Relaxed point defects in GeSi2O6 (C2)

Each is one defect in a periodic cell, named by the atoms that it adds and removes. Nearby atoms may have rearranged, and its site needn't be the most stable one. Unless it was free, the lattice is the bulk crystal's, which may come from another functional.

Si in place of one O atom (Ge8O47Si17, charge +1, atomic moments summing to 0.8 μB), loosely relaxed in r2SCAN:
72
Lattice="-8.5961 0 -5.486 -8.6945 0 5.4891 -0.0492 9.7958 5.4875" pbc="T T T"
Si -7.891 0.052 -4.917
O -10.337 0.508 -3.048
O -6.582 0.266 -2.069
Si -6.629 3.581 -1.942
Si -10.885 1.464 -1.843
O -3.916 0.592 -1.629
O -12.333 0.953 -1.336
O -8.044 3.237 -1.248
O -5.444 3.564 -0.826
O -9.892 1.283 -0.579
O -10.204 6.29 -0.478
Ge -8.579 6.989 -0.305
Ge -4.395 4.775 -0.096
Ge -8.618 2.271 0.089
O -11.63 3.869 0.427
O -7.363 1.238 0.72
O -3.117 3.877 0.665
O -7.764 6.097 0.946
O -4.736 1.077 1.043
O -9.054 8.646 1.087
O -5.15 5.739 1.159
O -13.479 0.72 1.27
O -13.541 5.777 1.312
O -9.245 3.28 1.366
Si -6.136 1.441 1.757
Si -10.722 3.807 1.765
Si -1.999 3.912 1.828
Si -10.563 8.823 1.837
Si -14.896 0.957 2.011
Si -6.485 6.159 1.953
O -15.035 2.548 2.311
O -6.1 2.921 2.385
O -10.367 0.422 2.48
O -10.533 5.232 2.483
O -1.846 5.396 2.472
O -6.255 7.655 2.546
O -11.481 2.793 2.78
O -6.353 0.415 2.984
O -15.476 5.084 2.998
O -10.896 7.742 2.973
O -2.436 2.944 3.058
O -2.605 7.821 3.083
O -6.898 5.224 3.202
Si -11.236 1.372 3.483
Si -11.001 6.253 3.634
Si -2.52 6.303 3.635
Si -6.724 3.689 3.682
Si -15.009 8.777 3.652
Si -6.646 8.509 3.875
O -8.116 3.008 4.133
O -3.991 5.781 4.057
O -12.494 5.87 4.146
O -8.145 8.151 4.337
O -13.812 8.462 4.674
O -16.325 8.929 4.679
O -10.514 1.581 4.896
O -5.687 3.645 4.935
O -10.03 6.156 4.933
O -5.576 8.399 5.093
Ge -4.447 4.778 5.433
Ge -12.774 9.636 5.439
Ge -4.337 9.62 5.392
Ge -8.949 2.174 5.462
Ge -8.74 7.108 5.613
O -11.465 8.675 6.049
O -7.444 6.056 6.112
O -3.032 8.713 6.129
O -9.284 3.41 6.694
O -9.162 8.067 7.029
Si -6.421 6.139 7.36
Si -10.595 8.711 7.414
O -6.507 7.588 8.087

Si in place of one O atom (Ge8O47Si17, charge +5, atomic moments summing to 0.5 μB), loosely relaxed in r2SCAN:
72
Lattice="-8.5961 0 -5.486 -8.6945 0 5.4891 -0.0492 9.7958 5.4875" pbc="T T T"
O -10.459 0.437 -3.141
O -6.541 0.375 -2.201
Si -10.986 1.327 -1.871
Si -6.527 3.736 -1.731
O -3.952 0.839 -1.547
O -12.416 0.76 -1.373
O -7.985 3.131 -1.403
O -9.93 1.196 -0.664
O -9.933 6.153 -0.572
O -5.619 3.826 -0.372
Ge -8.617 2.183 -0.076
Ge -4.295 4.875 0.014
Ge -8.579 7.022 -0.03
Ge -13.035 4.589 0.095
O -7.365 1.185 0.616
O -7.281 6.15 0.632
O -11.868 3.465 0.817
O -9.223 8.52 0.962
O -4.852 0.953 1.241
O -9.222 3.223 1.204
O -13.376 0.792 1.342
O -13.506 5.709 1.367
O -4.746 5.826 1.401
Si -6.322 1.4 1.831
Si -10.625 3.656 1.815
Si -10.715 8.755 1.82
Si -1.94 3.829 1.931
Si -6.225 6.261 1.911
O -10.588 0.318 2.269
O -6.234 2.88 2.435
O -10.517 5.169 2.366
O -6.211 7.795 2.397
O -1.858 5.328 2.472
Si -13.997 1.225 2.725
O -14.322 2.78 2.774
O -2.535 2.83 3.012
O -10.864 7.675 2.984
O -6.772 0.412 3.055
O -15.463 5.182 3.098
O -6.78 5.356 3.117
O -2.576 7.738 3.132
O -10.822 2.805 3.326
Si -11.006 1.169 3.547
Si -11.012 6.174 3.506
Si -6.725 3.827 3.647
Si -15.226 8.723 3.589
Si -2.453 6.218 3.692
Si -6.69 8.602 3.709
O -8.274 3.384 4.022
O -12.435 5.851 4.153
O -8.174 8.12 4.168
O -3.797 5.589 4.284
O -9.818 5.832 4.728
O -10.068 0.756 4.819
O -5.775 3.661 4.946
O -14.284 8.59 4.88
Ge -9.59 3.934 4.984
O -5.659 8.413 4.96
Ge -8.622 7.096 5.51
Ge -12.957 9.576 5.477
Ge -4.506 9.577 5.515
O -11.474 3.924 5.907
O -11.76 8.426 6.028
O -7.432 5.991 6.109
O -3.173 8.612 6.098
O -9.252 3.406 6.627
O -9.32 7.969 6.834
Si -10.765 8.541 7.293
Si -6.381 6.117 7.364
O -6.401 7.644 7.938
O -8.19 8.489 9.862
Si -8.809 9.794 10.865

Si in place of one O atom (Ge8O47Si17, charge -1, atomic moments summing to 0.4 μB), loosely relaxed in r2SCAN:
72
Lattice="-8.5961 0 -5.486 -8.6945 0 5.4891 -0.0492 9.7958 5.4875" pbc="T T T"
O -10.482 0.349 -3.002
O -6.529 0.404 -2.089
Si -10.977 1.36 -1.836
Si -6.613 3.739 -1.848
O -3.873 0.747 -1.426
O -12.436 0.924 -1.285
O -8.074 3.273 -1.319
O -9.928 1.27 -0.6
O -5.621 3.69 -0.556
O -9.938 6.284 -0.58
Ge -8.652 2.294 0.013
Ge -4.357 4.74 0.042
Ge -8.614 7.308 0.009
O -11.625 3.771 0.443
Si -16.24 0.38 0.487
O -7.422 1.231 0.649
O -7.367 6.237 0.636
O -3.074 3.766 0.684
O -4.872 0.908 1.252
O -9.226 3.31 1.322
O -13.51 5.671 1.26
O -4.888 5.796 1.33
O -13.319 0.797 1.44
O -9.301 7.977 1.497
Si -6.325 1.319 1.838
Si -10.702 3.807 1.777
Si -1.956 3.832 1.858
Si -6.332 6.278 1.873
Si -10.706 8.645 1.919
Si -14.82 1.204 2.013
O -6.252 2.819 2.423
O -10.57 5.278 2.428
O -10.45 0.42 2.47
O -14.746 2.77 2.474
O -1.811 5.326 2.464
O -6.158 7.762 2.493
O -11.392 2.832 2.863
O -6.758 0.295 3.01
O -15.416 5.23 3.043
O -2.522 7.78 3.04
O -2.467 2.851 3.053
O -6.846 5.303 3.055
O -11.311 7.727 3.106
Si -11.164 1.396 3.567
Si -6.775 3.79 3.618
Si -11.077 6.221 3.644
Si -2.352 6.292 3.645
Si -15.24 8.587 3.584
Si -6.622 8.637 3.779
O -8.231 3.378 4.147
O -3.826 5.793 4.109
O -12.508 5.701 4.178
O -8.104 8.181 4.231
O -5.669 3.695 4.813
O -14.106 8.5 4.765
O -10.316 1.595 4.895
O -10.003 6.181 4.863
O -5.586 8.437 5.014
Ge -4.38 4.728 5.379
Ge -8.753 2.261 5.462
Ge -8.708 7.159 5.518
Ge -12.976 9.637 5.499
Ge -4.37 9.618 5.477
O -7.442 6.114 6.119
O -11.642 8.648 6.061
O -3.057 8.649 6.096
O -9.227 3.403 6.761
O -9.214 8.207 6.822
Si -6.338 6.181 7.312
Si -10.655 8.729 7.344
O -6.097 7.682 7.837
O -8.074 7.898 9.442

Si in place of one O atom (Ge8O47Si17, charge -3, atomic moments summing to 0.4 μB), loosely relaxed in r2SCAN:
72
Lattice="-8.5961 0 -5.486 -8.6945 0 5.4891 -0.0492 9.7958 5.4875" pbc="T T T"
O -10.44 0.398 -3.072
O -6.768 0.347 -2.429
Si -11.09 1.265 -1.851
Si -6.451 3.829 -1.883
O -12.55 0.642 -1.487
Si -8.648 3.934 -1.487
O -3.872 0.919 -1.217
O -5.423 3.567 -0.629
O -10.161 6.306 -0.565
O -10.194 1.15 -0.519
Ge -8.715 7.139 -0.059
Ge -8.834 2.232 0.014
Ge -4.237 4.715 -0.033
O -7.573 1.09 0.602
O -11.733 3.802 0.617
O -16.155 1.242 0.685
O -3.018 3.69 0.667
O -7.51 6.099 0.662
O -13.629 0.815 1.187
O -4.95 5.756 1.193
O -9.168 8.31 1.172
O -5.05 0.737 1.319
O -12.751 6.059 1.497
O -9.425 2.913 1.578
Si -6.519 1.224 1.801
Si -15.017 1.312 1.844
Si -6.366 6.192 1.824
Si -10.605 8.693 1.826
Si -10.753 3.771 1.905
Si -14.322 6.209 1.865
Si -2.034 3.808 1.98
O -6.372 2.731 2.335
O -10.812 0.485 2.378
O -14.734 2.804 2.382
O -2.137 5.373 2.411
O -6.253 7.706 2.368
O -10.325 5.209 2.519
O -2.695 2.752 3.033
O -6.772 5.203 3.025
O -11.019 7.707 3.021
O -6.976 0.281 3.051
O -11.462 2.944 3.136
O -14.817 5.362 3.149
O -2.621 7.846 3.06
Si -11.182 1.431 3.624
Si -6.572 3.709 3.617
Si -2.577 6.345 3.638
Si -6.77 8.615 3.63
Si -10.868 6.224 3.68
O -12.348 5.768 4.195
O -4.006 5.877 4.171
O -8.16 8.129 4.208
O -8.002 3.348 4.295
O -5.293 3.515 4.567
O -9.994 1.345 4.74
O -14.429 8.499 4.825
O -5.606 8.515 4.778
O -9.932 6.211 4.959
Ge -13.142 9.541 5.403
Ge -8.749 2.333 5.484
Ge -4.508 4.858 5.548
Ge -4.446 9.589 5.496
Ge -8.492 7.061 5.78
O -6.219 5.417 6.004
O -11.936 8.527 6.116
O -3.094 8.673 6.105
O -9.396 8.421 6.725
O -9.309 3.317 6.817
Si -10.82 8.764 7.288
O -6.108 7.753 7.753
Si -6.787 8.547 8.993
O -8.196 7.909 9.467

Ge in place of one O atom (Ge9O47Si16, charge +2), loosely relaxed in r2SCAN:
72
Lattice="-8.5961 0 -5.486 -8.6945 0 5.4891 -0.0492 9.7958 5.4875" pbc="T T T"
O -10.364 0.434 -3.077
O -6.53 0.336 -2.263
Si -10.926 1.41 -1.887
Si -6.601 3.779 -1.763
O -4.033 0.889 -1.602
O -12.385 0.875 -1.397
O -8.049 3.19 -1.374
O -9.98 6.166 -0.679
O -9.943 1.281 -0.606
O -5.685 3.844 -0.437
Ge -8.651 2.289 0.002
Ge -4.327 4.842 0.048
Ge -8.678 7.089 -0.049
O -11.672 3.738 0.464
O -7.384 1.242 0.612
O -3.066 3.77 0.58
O -7.426 6.116 0.637
Ge -7.534 9.679 0.806
O -4.85 0.948 1.21
O -9.188 8.298 1.206
O -13.475 0.837 1.273
O -9.213 3.331 1.291
O -13.532 5.691 1.282
O -4.906 5.833 1.373
Si -10.685 3.835 1.742
Si -6.312 1.367 1.819
Si -1.975 3.837 1.784
Si -10.663 8.76 1.817
Si -6.39 6.164 1.908
O -10.524 0.397 2.434
O -6.187 2.84 2.421
O -10.565 5.314 2.373
O -1.891 5.356 2.354
O -6.317 7.671 2.511
Si -13.984 1.258 2.723
O -14.474 2.767 2.718
O -11.325 2.858 2.888
O -6.745 0.35 3.009
O -2.477 2.891 3.013
O -15.514 5.188 2.994
O -11.19 7.761 2.954
O -6.946 5.216 3.084
O -2.605 7.784 3.078
Si -11.075 1.426 3.538
Si -2.467 6.246 3.569
Si -11.07 6.264 3.587
Si -15.246 8.661 3.594
Si -6.8 3.704 3.656
Si -6.684 8.579 3.784
O -8.214 3.091 4.131
O -3.899 5.749 4.111
O -12.518 5.82 4.164
O -8.169 8.299 4.305
O -16.685 8.356 4.372
O -10.01 6.217 4.814
O -14.196 8.652 4.843
O -10.337 1.392 4.933
O -5.745 3.662 4.898
O -5.565 8.462 4.948
Ge -4.434 4.699 5.409
Ge -12.878 9.651 5.428
Ge -8.754 2.115 5.54
Ge -8.743 7.164 5.534
Ge -4.401 9.642 5.464
O -7.426 6.141 6.047
O -3.015 8.753 5.983
O -11.638 8.611 6.056
O -9.24 3.361 6.719
O -9.227 8.113 6.933
Si -6.389 6.148 7.292
Si -10.677 8.674 7.367
O -6.263 7.634 7.932

Ge in place of one O atom (Ge9O47Si16, charge +4), loosely relaxed in r2SCAN:
72
Lattice="-8.5961 0 -5.486 -8.6945 0 5.4891 -0.0492 9.7958 5.4875" pbc="T T T"
O -10.617 0.246 -3.049
O -6.744 0.551 -2.368
O -10.897 2.733 -2.285
Si -10.983 1.192 -1.796
O -3.569 0.563 -1.455
O -12.463 0.859 -1.247
O -9.629 6.087 -0.803
O -5.74 3.916 -0.691
Ge -7.892 4.505 -0.688
O -9.909 0.869 -0.606
Ge -13 4.674 0.029
Ge -8.677 7.378 -0.021
Ge -4.373 4.609 0.216
O -7.395 6.158 0.464
O -15.849 1.538 0.711
O -11.82 3.589 0.687
O -7.489 1.002 0.806
O -3.165 3.523 0.767
Ge -9.179 1.325 0.876
O -4.894 0.914 1.082
O -9.331 3.041 1.251
O -4.863 5.893 1.27
O -13.447 0.75 1.396
O -9.361 8.04 1.404
O -13.757 5.394 1.585
Si -6.252 1.328 1.841
Si -6.347 6.332 1.794
Si -14.788 1.466 1.934
Si -10.708 3.667 1.858
Si -2.012 3.691 1.934
Si -10.844 8.558 1.867
O -6.189 2.905 2.249
O -10.243 0.432 2.257
O -10.509 5.191 2.331
O -6.37 7.86 2.255
O -14.299 2.96 2.435
O -2.068 5.222 2.469
O -6.879 5.329 2.93
O -11.447 7.557 3.015
O -11.16 2.758 3.114
O -15.493 5.339 3.126
O -2.389 7.767 3.147
O -6.586 0.483 3.181
Si -14.09 4.368 3.165
Si -6.711 3.818 3.504
Si -11.133 6.076 3.527
Si -15.274 8.746 3.65
Si -6.791 8.782 3.556
Si -10.886 1.275 3.676
Si -2.357 6.235 3.685
O -12.607 5.218 3.951
O -8.133 3.296 4.07
O -8.238 8.209 4.061
O -3.72 5.917 4.501
O -5.643 3.78 4.727
O -10.173 6.11 4.832
O -14.221 8.457 4.844
O -5.717 8.545 4.757
O -9.798 1.22 4.855
Ge -8.808 7.143 5.316
Ge -4.415 9.536 5.373
Ge -8.605 2.368 5.489
Ge -13.046 9.576 5.513
O -7.512 6.133 5.997
O -3.228 8.464 6.076
O -11.772 8.547 6.158
O -9.275 3.398 6.746
O -9.249 8.126 6.712
Si -6.59 6.326 7.282
Si -10.673 8.582 7.31
O -6.347 7.796 7.837
O -8.176 8.404 9.693

Ge in place of one O atom (Ge9O47Si16, charge -2), loosely relaxed in r2SCAN:
72
Lattice="-8.5961 0 -5.486 -8.6945 0 5.4891 -0.0492 9.7958 5.4875" pbc="T T T"
O -10.578 0.344 -2.919
O -6.43 0.397 -1.877
Si -11.078 1.366 -1.757
Si -6.678 3.833 -1.743
O -3.796 0.78 -1.32
O -8.158 3.388 -1.254
O -12.543 1.05 -1.21
O -9.965 1.267 -0.566
O -9.832 6.54 -0.597
O -5.709 3.786 -0.434
Ge -12.922 4.692 -0.111
Ge -8.705 2.31 0.021
Ge -8.494 7.631 0.031
Ge -4.34 4.748 0.095
Ge -15.883 0.243 0.548
O -11.659 3.669 0.524
O -7.419 1.283 0.595
O -7.321 6.391 0.587
O -3.043 3.778 0.732
O -4.887 0.883 1.225
O -13.58 5.611 1.22
O -9.229 3.292 1.375
O -4.847 5.844 1.356
O -13.217 0.986 1.634
O -9.291 7.988 1.617
Si -6.332 1.337 1.792
Si -10.707 3.772 1.833
Si -6.319 6.333 1.834
Si -1.886 3.793 1.888
Si -10.704 8.636 1.993
Si -14.692 1.23 2.256
O -10.516 0.379 2.4
O -6.224 2.835 2.378
O -10.622 5.284 2.372
O -1.665 5.287 2.507
O -6.138 7.799 2.5
O -14.812 2.806 2.641
O -6.796 0.305 2.928
O -2.619 7.726 2.927
O -11.289 2.836 3.008
O -6.851 5.317 2.987
O -2.441 2.858 3.096
O -15.437 5.288 3.058
O -11.354 7.699 3.137
Si -11.089 1.331 3.575
Si -6.746 3.81 3.568
Si -11.125 6.187 3.616
Si -2.23 6.331 3.647
Si -6.556 8.596 3.844
O -8.18 3.361 4.135
O -12.525 5.588 4.145
O -3.668 5.731 4.149
O -8.026 8.127 4.301
O -13.956 8.369 4.355
O -10.093 1.382 4.829
O -5.636 3.726 4.751
O -10.035 6.1 4.811
O -5.445 8.311 4.989
Ge -8.595 2.156 5.417
Ge -8.778 7.097 5.5
Ge -4.328 9.566 5.505
Ge -13.427 9.778 5.483
O -7.584 5.949 6.087
O -3.013 8.63 6.139
O -11.996 8.757 6.051
O -9.215 3.229 6.74
O -9.449 8.204 6.653
Si -6.426 6.123 7.219
Si -10.892 8.732 7.21
O -6.289 7.696 7.513
Si -6.614 8.547 8.858
O -8.057 7.973 9.322

Ge in place of one O atom (Ge9O47Si16, charge -4), loosely relaxed in r2SCAN:
72
Lattice="-8.5961 0 -5.486 -8.6945 0 5.4891 -0.0492 9.7958 5.4875" pbc="T T T"
O -10.447 0.325 -3.041
O -6.731 0.387 -2.416
Si -6.468 3.867 -1.912
Si -10.978 1.234 -1.808
Ge -8.681 4.21 -1.448
O -12.445 0.71 -1.338
O -3.717 0.7 -1.245
O -5.409 3.599 -0.658
O -10 1.074 -0.538
O -11.114 5.521 -0.532
Ge -8.82 6.998 -0.238
Ge -8.72 2.326 -0.069
Ge -4.164 4.593 0.085
O -7.237 6.391 0.518
O -15.919 1.262 0.605
O -7.433 1.268 0.712
O -2.902 3.573 0.732
O -12.047 3.584 0.877
O -13.311 6.102 1.045
O -4.867 5.708 1.241
O -4.869 0.893 1.312
O -9.101 8.195 1.297
O -13.468 0.736 1.359
O -9.483 2.85 1.5
Si -6.301 6.262 1.778
Si -14.893 1.336 1.86
Si -6.316 1.403 1.856
Si -10.82 3.615 1.92
Si -10.512 8.604 1.871
Si -1.826 3.758 2.083
O -2.209 5.37 2.279
O -10.557 0.328 2.438
O -14.647 2.819 2.394
O -6.081 2.91 2.395
O -10.478 5.124 2.442
O -6.105 7.738 2.465
O -6.963 5.289 2.924
O -14.799 5.368 3.005
O -2.643 2.713 3.086
O -11.006 7.633 3.099
O -6.696 0.501 3.15
O -2.597 7.737 3.158
O -11.3 2.779 3.252
Si -2.909 6.174 3.507
Si -6.63 3.859 3.603
Si -10.869 6.12 3.646
Si -15.306 8.745 3.635
Si -6.644 8.68 3.646
Si -11.007 1.261 3.688
O -4.491 5.9 3.746
O -8.05 3.247 4.11
O -8.085 8.218 4.235
O -12.258 5.676 4.31
O -9.862 1.154 4.827
O -9.73 6.045 4.812
O -5.621 3.847 4.866
O -14.254 8.533 4.866
O -5.648 8.608 4.928
Ge -4.199 4.892 5.333
Ge -8.628 2.252 5.433
Ge -8.607 7.163 5.535
Ge -12.993 9.534 5.508
Ge -4.349 9.566 5.597
O -11.746 8.484 6.148
O -7.335 6.192 6.23
O -3.1 8.538 6.224
O -9.171 3.265 6.738
O -9.291 8.092 6.851
Si -6.09 6.391 7.278
Si -10.721 8.606 7.404
O -6.109 7.912 7.838
O -8.145 8.301 9.578

Ge in place of one O atom (Ge9O47Si16, charge +3, atomic moments summing to 0.8 μB), loosely relaxed in r2SCAN:
72
Lattice="-8.5961 0 -5.486 -8.6945 0 5.4891 -0.0492 9.7958 5.4875" pbc="T T T"
O -10.332 0.436 -3.096
O -6.523 0.335 -2.31
Si -10.923 1.379 -1.888
Si -6.6 3.783 -1.734
O -4.02 0.893 -1.587
O -12.385 0.805 -1.44
O -8.056 3.191 -1.373
O -10.038 6.153 -0.663
O -9.96 1.265 -0.594
O -5.69 3.858 -0.403
Ge -8.659 2.277 -0.007
Ge -13.032 4.711 -0.038
Ge -4.314 4.846 0.041
Ge -8.711 7.016 -0.04
O -11.676 3.741 0.488
O -7.379 1.242 0.593
O -3.054 3.763 0.581
O -7.431 6.053 0.589
Ge -7.643 9.624 0.708
O -4.87 0.861 1.211
O -9.15 8.288 1.208
O -13.387 0.92 1.306
O -9.206 3.315 1.293
O -13.513 5.717 1.317
O -4.891 5.881 1.34
Si -10.67 3.834 1.75
Si -6.316 1.354 1.802
Si -2.001 3.826 1.813
Si -10.653 8.758 1.82
Si -6.388 6.17 1.857
O -10.534 0.374 2.424
O -6.143 2.822 2.419
O -10.527 5.313 2.377
O -1.896 5.34 2.371
O -6.438 7.726 2.367
Si -13.975 1.278 2.737
O -14.458 2.786 2.75
O -11.286 2.865 2.92
O -6.799 0.364 3.007
O -2.486 2.864 3.02
O -15.517 5.193 3.023
O -11.153 7.755 2.956
O -6.894 5.234 3.066
O -2.63 7.77 3.07
Si -11.082 1.407 3.512
Si -6.728 3.724 3.632
Si -2.509 6.235 3.566
Si -11.037 6.257 3.593
Si -15.266 8.701 3.626
Si -6.691 8.584 3.725
O -8.178 3.117 4.087
O -3.933 5.723 4.104
O -12.489 5.815 4.161
O -8.152 8.301 4.304
O -16.693 8.396 4.48
O -9.977 6.203 4.822
O -5.521 8.399 4.835
O -10.29 1.352 4.905
O -5.743 3.671 4.918
O -14.358 8.83 4.999
Ge -4.409 9.584 5.445
Ge -8.833 2.243 5.455
Ge -8.722 7.174 5.541
Ge -12.874 9.701 5.465
O -2.987 8.746 5.971
O -7.396 6.181 6.086
O -11.677 8.59 6.05
O -9.235 3.348 6.746
O -9.239 8.107 6.938
Si -6.371 6.159 7.339
Si -10.7 8.651 7.352
O -6.232 7.631 8.037

Ge in place of one O atom (Ge9O47Si16, charge +1, atomic moments summing to 0.8 μB), loosely relaxed in r2SCAN:
72
Lattice="-8.5961 0 -5.486 -8.6945 0 5.4891 -0.0492 9.7958 5.4875" pbc="T T T"
O -10.367 0.412 -3.062
O -6.53 0.349 -2.343
Si -10.913 1.392 -1.868
Si -6.628 3.788 -1.847
O -12.367 0.866 -1.372
O -8.051 3.161 -1.433
O -9.961 6.11 -0.661
O -9.926 1.296 -0.584
O -5.671 3.791 -0.543
Ge -8.612 2.304 -0.012
Ge -4.345 4.783 0.022
Ge -8.706 7.074 0.019
O -11.636 3.821 0.494
O -7.378 1.252 0.639
O -3.119 3.718 0.631
O -7.428 6.108 0.674
Ge -7.513 9.712 0.86
O -13.836 0.867 1.012
O -9.112 3.491 1.176
O -13.542 5.711 1.306
O -4.913 5.803 1.325
O -9.213 8.233 1.296
O -4.911 0.704 1.449
Si -10.566 3.97 1.702
Si -2.001 3.825 1.804
Si -6.337 1.3 1.89
Si -6.369 6.168 1.918
Si -10.663 8.673 1.977
O -10.478 5.466 2.323
O -10.429 0.469 2.369
O -1.909 5.35 2.362
O -14.604 2.826 2.531
O -6.182 2.798 2.452
O -6.244 7.67 2.514
Si -14.04 1.333 2.553
O -11.055 3.018 2.904
O -2.467 2.881 3.046
O -15.54 5.242 3.001
O -6.909 0.362 3.107
O -6.898 5.205 3.095
O -2.487 7.819 3.12
O -11.047 7.815 3.285
O -12.713 1.124 3.45
Si -11.093 1.508 3.427
Si -2.431 6.268 3.585
Si -15.338 8.639 3.59
Si -6.763 3.693 3.677
Si -10.996 6.238 3.662
Si -6.628 8.601 3.783
O -12.449 5.724 4.147
O -3.886 5.805 4.111
O -8.178 3.106 4.174
O -8.142 8.27 4.238
O -16.752 8.268 4.356
O -14.191 8.54 4.744
O -10.397 1.389 4.865
O -5.678 3.681 4.893
O -9.949 6.085 4.89
O -5.591 8.484 4.992
Ge -4.409 4.758 5.42
Ge -12.969 9.617 5.38
Ge -8.821 2.091 5.519
Ge -8.716 7.165 5.492
Ge -4.277 9.561 5.586
O -7.423 6.122 6.022
O -11.785 8.648 6.19
O -3.176 8.385 6.344
O -9.282 3.345 6.707
O -9.257 8.162 6.829
Si -6.408 6.179 7.278
Si -10.666 8.734 7.37
O -6.358 7.68 7.867

Ge in place of one O atom (Ge9O47Si16, charge -1, atomic moments summing to 0.5 μB), loosely relaxed in r2SCAN:
72
Lattice="-8.5961 0 -5.486 -8.6945 0 5.4891 -0.0492 9.7958 5.4875" pbc="T T T"
O -10.461 0.339 -3.018
O -6.51 0.428 -2.086
Si -10.971 1.339 -1.847
Si -6.608 3.758 -1.83
O -3.864 0.765 -1.408
O -12.426 0.894 -1.294
O -8.066 3.243 -1.342
O -9.926 1.252 -0.607
O -9.972 6.18 -0.595
O -5.656 3.749 -0.511
Ge -8.648 2.276 -0.002
Ge -4.352 4.772 0.041
Ge -8.646 7.173 -0.012
Ge -16.178 0.419 0.441
O -11.647 3.768 0.448
O -7.371 6.17 0.649
O -7.421 1.221 0.652
O -3.108 3.747 0.68
O -4.879 0.892 1.264
O -9.229 3.308 1.289
O -13.525 5.674 1.285
O -4.861 5.861 1.312
O -9.271 8.016 1.399
O -13.272 0.807 1.463
Si -6.332 1.309 1.85
Si -10.699 3.797 1.765
Si -1.981 3.824 1.846
Si -6.317 6.289 1.871
Si -10.68 8.644 1.881
Si -14.769 1.252 2.033
O -6.258 2.808 2.437
O -10.546 5.271 2.41
O -1.882 5.325 2.44
O -10.435 0.404 2.504
O -14.659 2.806 2.523
O -6.193 7.785 2.471
O -11.372 2.824 2.86
O -6.776 0.285 3.016
O -2.464 2.83 3.041
O -15.455 5.24 3.048
O -6.793 5.313 3.062
O -11.258 7.715 3.071
O -2.526 7.773 3.069
Si -11.148 1.399 3.586
Si -6.778 3.797 3.619
Si -11.054 6.214 3.626
Si -2.405 6.269 3.638
Si -15.257 8.591 3.629
Si -6.63 8.659 3.77
O -8.259 3.438 4.117
O -3.875 5.791 4.121
O -12.487 5.696 4.158
O -8.113 8.208 4.233
O -5.695 3.686 4.837
O -14.08 8.472 4.768
O -10.302 1.619 4.912
O -9.991 6.182 4.854
O -5.587 8.436 4.997
Ge -4.411 4.724 5.403
Ge -8.737 2.316 5.452
Ge -8.709 7.17 5.516
Ge -12.978 9.634 5.512
Ge -4.377 9.617 5.477
O -7.437 6.126 6.107
O -11.639 8.646 6.081
O -3.063 8.641 6.083
O -9.239 3.453 6.748
O -9.219 8.185 6.845
Si -6.359 6.191 7.322
Si -10.657 8.72 7.367
O -6.137 7.686 7.864
O -8.092 7.898 9.503

Ge in place of one O atom (Ge9O47Si16, charge -3, atomic moments summing to 0.5 μB), loosely relaxed in r2SCAN:
72
Lattice="-8.5961 0 -5.486 -8.6945 0 5.4891 -0.0492 9.7958 5.4875" pbc="T T T"
O -10.354 0.292 -3.077
O -6.724 0.388 -2.414
Si -10.912 1.196 -1.848
Ge -8.679 4.203 -1.502
O -12.369 0.672 -1.356
O -3.743 0.714 -1.227
O -5.433 3.616 -0.67
O -9.913 1.103 -0.59
O -11.088 5.524 -0.543
Ge -8.724 6.875 -0.25
Ge -8.697 2.343 -0.007
Ge -4.209 4.643 0.033
O -7.164 6.309 0.53
O -15.965 1.26 0.634
O -2.992 3.536 0.631
O -7.429 1.263 0.723
O -12.04 3.607 0.887
O -13.297 6.138 1.034
O -9.141 8.066 1.2
O -13.475 0.788 1.325
O -4.819 5.701 1.278
O -4.887 0.882 1.358
O -9.473 2.895 1.52
Si -6.254 6.249 1.825
Si -10.505 8.57 1.826
Si -14.903 1.339 1.86
Si -6.338 1.391 1.896
Si -10.827 3.636 1.943
Si -1.98 3.717 1.935
O -2.227 5.302 2.261
O -14.722 2.832 2.396
O -6.122 2.896 2.448
O -10.555 0.329 2.475
O -10.475 5.139 2.462
O -6.088 7.745 2.461
O -2.598 2.675 3.031
O -6.945 5.297 2.965
O -14.782 5.398 2.992
O -10.99 7.651 3.091
O -2.532 7.691 3.141
O -6.766 0.488 3.176
O -11.314 2.785 3.255
Si -2.9 6.146 3.489
Si -15.149 3.914 3.563
Si -15.317 8.731 3.648
Si -6.642 8.679 3.647
Si -11.03 1.27 3.71
Si -6.637 3.866 3.652
O -4.48 5.896 3.744
Si -10.868 6.146 3.654
O -8.069 3.303 4.192
O -8.091 8.198 4.197
O -12.281 5.726 4.288
O -9.761 6.063 4.848
O -9.892 1.191 4.863
O -5.605 3.853 4.894
O -14.266 8.564 4.885
O -5.667 8.612 4.943
Ge -4.188 4.911 5.343
Ge -8.649 2.265 5.47
Ge -8.604 7.178 5.528
Ge -12.983 9.552 5.504
Ge -4.376 9.578 5.616
O -7.333 6.209 6.229
O -11.749 8.507 6.171
O -3.112 8.551 6.209
O -9.24 3.269 6.776
O -9.269 8.14 6.831
Si -6.08 6.424 7.26
Si -10.701 8.617 7.408
O -6.097 7.935 7.842
O -8.137 8.207 9.586
